Relaxed surfaces of Ba2HfTaO6 (P63/mmc)

Miller indices refer to the conventional cell with roughly a = 5.8 Å, c = 19.5 Å. A slab's termination, or an adsorbate's site, needn't be the most stable one. Unless it was free, the lattice is the bulk crystal's, which may come from another functional.

A (10-12) slab (24 Ba, 12 Hf, 72 O and 12 Ta atoms), relaxed in r2SCAN with the first 52 atoms held:
120
Lattice="5.9509 0 0 0 21.5561 0 0 0 30.1198" pbc="T T F"
O 0 6.297 12.426
O 1.488 11.662 12.413
O 4.463 11.662 12.413
Ba 2.975 6.481 12.526
Ba 0 3.385 12.797
O 2.975 3.385 12.797
O 0 14.163 12.797
Ba 2.975 14.163 12.797
Ba 2.975 0.289 13.067
O 0 0.473 13.167
O 1.488 16.664 13.181
O 4.463 16.664 13.181
Ba 0 19.142 13.551
O 2.975 19.111 13.607
Hf 0 12.334 13.757
O 1.433 7.938 14.333
O 4.518 7.938 14.333
Ta 0 6.432 14.456
Ta 2.975 17.21 14.456
Ba 2.975 10.246 14.576
O 1.488 5.065 14.689
O 4.463 5.065 14.689
O 0 10.43 14.676
Hf 2.975 3.572 14.854
O 1.488 2.153 15.06
O 4.463 2.153 15.06
O 1.488 12.931 15.06
O 4.463 12.931 15.06
Hf 0 0.734 15.265
O 2.975 15.432 15.444
O 1.488 20.797 15.431
O 4.463 20.797 15.431
Ba 0 15.616 15.544
Ta 0 8.652 15.664
Ta 2.975 19.43 15.664
O 1.543 17.925 15.786
O 4.408 17.925 15.786
Hf 2.975 13.528 16.363
O 0 6.751 16.513
Ba 2.975 6.721 16.569
O 1.488 9.198 16.939
O 4.463 9.198 16.939
O 2.975 3.833 16.953
Ba 0 4.017 17.053
O 0 0.921 17.323
Ba 2.975 0.921 17.323
Ba 0 11.699 17.323
O 2.975 11.699 17.323
Ba 0 19.381 17.594
O 1.488 14.2 17.707
O 4.463 14.2 17.707
O 2.975 19.565 17.694
O 2.975 15.807 7.81
O 2.975 8.473 8.007
Ba 0 16.622 8.045
Ba 0 8.799 8.134
Ba 2.975 5.894 8.321
O 0 6.22 8.291
O 1.439 18.865 8.822
O 4.512 18.865 8.822
Ba 2.975 21.294 9.079
O 0 21.415 9.233
Hf 2.975 14.777 9.377
Ta 0 19.481 9.811
Ta 2.975 8.829 9.9
O 1.478 10.303 9.869
O 4.473 10.303 9.869
Ba 0 12.464 10.144
O 2.975 12.87 10.135
Hf 0 5.979 10.236
O 1.524 7.464 10.285
O 4.427 7.464 10.285
O 1.542 4.584 10.474
O 4.409 4.584 10.474
O 1.465 15.49 10.459
O 4.485 15.49 10.459
Hf 2.975 3.231 10.798
O 1.498 1.667 11.02
O 4.452 1.667 11.02
Ba 2.975 18.101 10.991
Ta 0 0.452 11.143
Ta 2.975 11.071 11.101
O 0 17.934 11.06
O 1.349 20.43 11.246
O 4.601 20.43 11.246
Hf 0 16.006 11.86
O 2.975 9.257 12.015
Ba 0 9.115 12.055
O 0 16.678 18.14
Ba 2.975 16.656 18.079
Hf 2.975 9.837 18.27
O 1.642 5.407 18.858
O 4.309 5.407 18.858
Ta 2.975 3.885 19.009
Ta 0 14.869 19.033
O 1.47 2.61 19.145
O 4.481 2.61 19.145
Ba 0 7.739 19.139
O 2.975 7.927 19.053
Hf 0 1.046 19.265
O 1.497 21.278 19.482
O 4.454 21.278 19.482
O 1.499 10.495 19.619
O 4.452 10.495 19.619
Hf 2.975 19.853 19.638
Ba 2.975 13.263 19.917
O 0 13.025 19.999
O 1.549 18.419 20.065
O 4.402 18.419 20.065
O 1.537 15.544 20.198
O 4.414 15.544 20.198
Ta 2.975 6.452 20.357
Ta 0 17.086 20.359
Hf 0 11.201 20.61
O 2.975 4.446 20.881
Ba 0 4.697 21.128
O 1.445 6.835 21.272
O 4.506 6.835 21.272
Ba 2.975 16.771 21.959
O 0 16.948 22.178

A (10-13) slab (24 Ba, 12 Hf, 72 O and 12 Ta atoms), relaxed in r2SCAN with the first 45 atoms held:
120
Lattice="5.9509 0 0 2.9755 24.4431 0 0 0 27.6166" pbc="T T F"
O 4.518 24.326 11.733
O 7.384 24.326 11.733
Ta 2.975 1.385 11.892
O 1.488 2.772 11.915
O 4.463 2.772 11.915
Hf 5.951 4.27 12.03
O 1.488 5.702 12.09
O 4.463 5.702 12.09
Ba 2.975 17.923 12.09
O 5.951 17.923 12.09
Hf 2.975 7.134 12.151
O 1.488 8.632 12.265
O 4.463 8.632 12.265
Ta 5.951 10.019 12.289
O 1.433 11.521 12.448
O 4.518 11.521 12.448
Hf 5.951 15.948 12.695
O 4.463 20.31 12.931
O 7.439 20.31 12.931
Ba 2.975 13.744 13.114
O 5.951 13.906 13.246
Ba 5.951 0.98 13.779
O 2.975 22.636 13.803
Ba 5.951 22.676 13.754
O 2.975 1.142 13.911
Ta 5.951 11.976 13.888
Ba 2.975 4.072 14.086
O 5.951 4.072 14.086
O 4.463 16.293 14.086
O 7.439 16.293 14.086
O 2.975 7.002 14.261
Ta 2.975 20.611 14.285
Ba 5.951 7.164 14.394
Ba 2.975 9.911 14.419
O 5.951 9.951 14.37
O 2.975 18.681 14.926
Ba 5.951 18.843 15.059
O 4.463 12.277 15.242
O 7.439 12.277 15.242
Hf 2.975 16.639 15.478
O 4.408 21.066 15.725
O 7.494 21.066 15.725
Ta 2.975 22.568 15.883
O 4.463 23.955 15.907
O 7.439 23.955 15.907
O 2.975 20.127 7.36
O 1.635 5.912 7.719
O 4.316 5.912 7.719
Ta 5.951 5.113 8.051
Hf 2.975 7.556 8.133
O 1.462 8.857 8.146
O 4.489 8.857 8.146
Ba 5.951 21.466 8.13
Hf 5.951 10.342 8.276
O 1.489 11.782 8.267
O 4.462 11.782 8.267
Ta 2.975 13.11 8.373
O 4.4 14.656 8.484
O 7.502 14.656 8.484
Hf 2.975 19.112 8.916
Ba 5.951 16.682 9.061
O 2.975 17.102 9.13
O 4.48 23.402 9.06
O 7.422 23.402 9.06
Ba 5.951 1.058 9.478
O 2.975 1.5 9.787
O 5.951 4.36 9.763
Ta 2.975 15.176 9.812
Ba 2.975 4.124 9.887
O 4.532 19.609 9.991
O 7.37 19.609 9.991
O 2.975 7.258 10.057
O 5.951 10.251 10.233
Ta 5.951 23.877 10.227
Ba 5.951 7.492 10.266
Ba 5.951 13.175 10.345
Ba 2.975 10.436 10.439
O 2.975 13.15 10.359
O 5.951 21.919 10.975
Ba 2.975 22.22 11.063
O 4.469 15.554 11.2
O 7.433 15.554 11.2
Hf 5.951 19.952 11.533
Hf 2.975 0.979 16.044
Ba 5.951 14.844 16.02
O 1.49 2.462 16.082
O 4.461 2.462 16.082
O 2.975 14.627 16.05
Hf 5.951 3.871 16.22
O 1.546 5.369 16.19
O 4.404 5.369 16.19
Ta 2.975 6.735 16.25
O 1.627 8.183 16.435
O 4.324 8.183 16.435
Hf 2.975 12.693 16.693
O 4.498 17.048 16.853
O 7.404 17.048 16.853
O 2.975 10.604 17.105
Ba 5.951 10.493 17.216
Ba 5.951 22.029 17.643
O 5.951 19.435 17.69
Ba 2.975 19.423 17.873
O 2.975 22.387 17.855
Ba 5.951 0.749 17.955
O 2.975 1.01 18.057
Ta 2.975 8.936 18.124
O 4.467 12.992 18.103
O 7.435 12.992 18.103
Ba 2.975 3.679 18.162
O 5.951 3.834 18.215
O 2.975 6.8 18.24
Ta 5.951 17.665 18.405
Ba 5.951 6.967 18.503
O 5.951 15.515 18.843
O 1.45 9.093 19.097
O 4.501 9.093 19.097
Ba 2.975 15.893 19.146
Hf 5.951 13.637 19.151
O 4.464 17.881 19.479
O 7.438 17.881 19.479
